Relaxed crystal structures

CaMg8O9 (Immm), relaxed in r2SCAN:
{"group": "Immm", "cell": {"a": 3.022, "b": 9.093, "c": 12.857}, "sites": [["Ca", "2a", 0, 0, 0], ["Mg", "4g", 0, 0.3376, 0], ["Mg", "4i", 0, 0, 0.3344], ["Mg", "8l", 0, 0.3296, 0.3302], ["O", "4i", 0, 0, 0.1746], ["O", "2c", 0, 0, 0.5], ["O", "4h", 0, 0.3164, 0.5], ["O", "8l", 0, 0.3331, 0.167]]}

CaMg9O10 (Pmmm), relaxed in r2SCAN:
{"group": "Pmmm", "cell": {"a": 3.004, "b": 15.122, "c": 4.306}, "sites": [["Ca", "1a", 0, 0, 0], ["O", "1c", 0, 0, 0.5], ["Mg", "2p", 0.5, 0.1087, 0.5], ["O", "2o", 0.5, 0.1143, 0], ["Mg", "2m", 0, 0.2078, 0], ["O", "2n", 0, 0.2055, 0.5], ["Mg", "2p", 0.5, 0.3045, 0.5], ["O", "2o", 0.5, 0.3056, 0], ["Mg", "2m", 0, 0.4026, 0], ["O", "2n", 0, 0.4021, 0.5], ["Mg", "1h", 0.5, 0.5, 0.5], ["O", "1f", 0.5, 0.5, 0]]}

CaMg9O10 (Cmmm), relaxed in r2SCAN:
{"group": "Cmmm", "cell": {"a": 21.282, "b": 4.3, "c": 4.299}, "sites": [["Ca", "2a", 0, 0, 0], ["Mg", "2c", 0.5, 0, 0.5], ["O", "2b", 0.5, 0, 0], ["O", "2d", 0, 0, 0.5], ["O", "4g", 0.1069, 0, 0], ["Mg", "4g", 0.2019, 0, 0], ["O", "4g", 0.2991, 0, 0], ["Mg", "4g", 0.3969, 0, 0], ["Mg", "4h", 0.1032, 0, 0.5], ["O", "4h", 0.2013, 0, 0.5], ["Mg", "4h", 0.2992, 0, 0.5], ["O", "4h", 0.3993, 0, 0.5]]}

Ba4CaZr3O11 (Amm2), relaxed in r2SCAN:
{"group": "Amm2", "cell": {"a": 8.377, "b": 8.475, "c": 8.798}, "sites": [["Ca", "2a", 0, 0, 0], ["Zr", "2a", 0, 0, 0.4955], ["Zr", "2b", 0.5, 0, 0.9571], ["Zr", "2b", 0.5, 0, 0.5008], ["Ba", "8f", 0.2223, 0.2413, 0.247], ["O", "2a", 0, 0, 0.2581], ["O", "2a", 0, 0, 0.7344], ["O", "4d", 0, 0.2587, -0.008], ["O", "4c", 0.2924, 0, 0.0588], ["O", "4c", 0.2571, 0, 0.4738], ["O", "2b", 0.5, 0, 0.725], ["O", "4e", 0.5, 0.2592, -0.0642]]}

Ba4MgZr3O11 (Amm2), relaxed in r2SCAN:
{"group": "Amm2", "cell": {"a": 8.467, "b": 8.204, "c": 8.59}, "sites": [["Mg", "2a", 0, 0, 0], ["Zr", "2a", 0, 0, 0.4885], ["Zr", "2b", 0.5, 0, 0.9502], ["Zr", "2b", 0.5, 0, 0.4889], ["Ba", "8f", 0.2196, 0.248, 0.2401], ["O", "2a", 0, 0, 0.2455], ["O", "2a", 0, 0, 0.7376], ["O", "4d", 0, 0.2463, -0.0107], ["O", "4c", 0.2872, 0, 0.043], ["O", "4c", 0.254, 0, 0.4758], ["O", "2b", 0.5, 0, 0.7156], ["O", "4e", 0.5, 0.2608, -0.0822]]}

CaMg9O10 (Pmmm), relaxed in PBEsol:
{"group": "Pmmm", "cell": {"a": 3.01, "b": 15.135, "c": 4.31}, "sites": [["Ca", "1a", 0, 0, 0], ["O", "1c", 0, 0, 0.5], ["Mg", "2p", 0.5, 0.108, 0.5], ["O", "2o", 0.5, 0.1134, 0], ["Mg", "2m", 0, 0.2073, 0], ["O", "2n", 0, 0.2051, 0.5], ["Mg", "2p", 0.5, 0.3042, 0.5], ["O", "2o", 0.5, 0.3052, 0], ["Mg", "2m", 0, 0.4024, 0], ["O", "2n", 0, 0.402, 0.5], ["Mg", "1h", 0.5, 0.5, 0.5], ["O", "1f", 0.5, 0.5, 0]]}
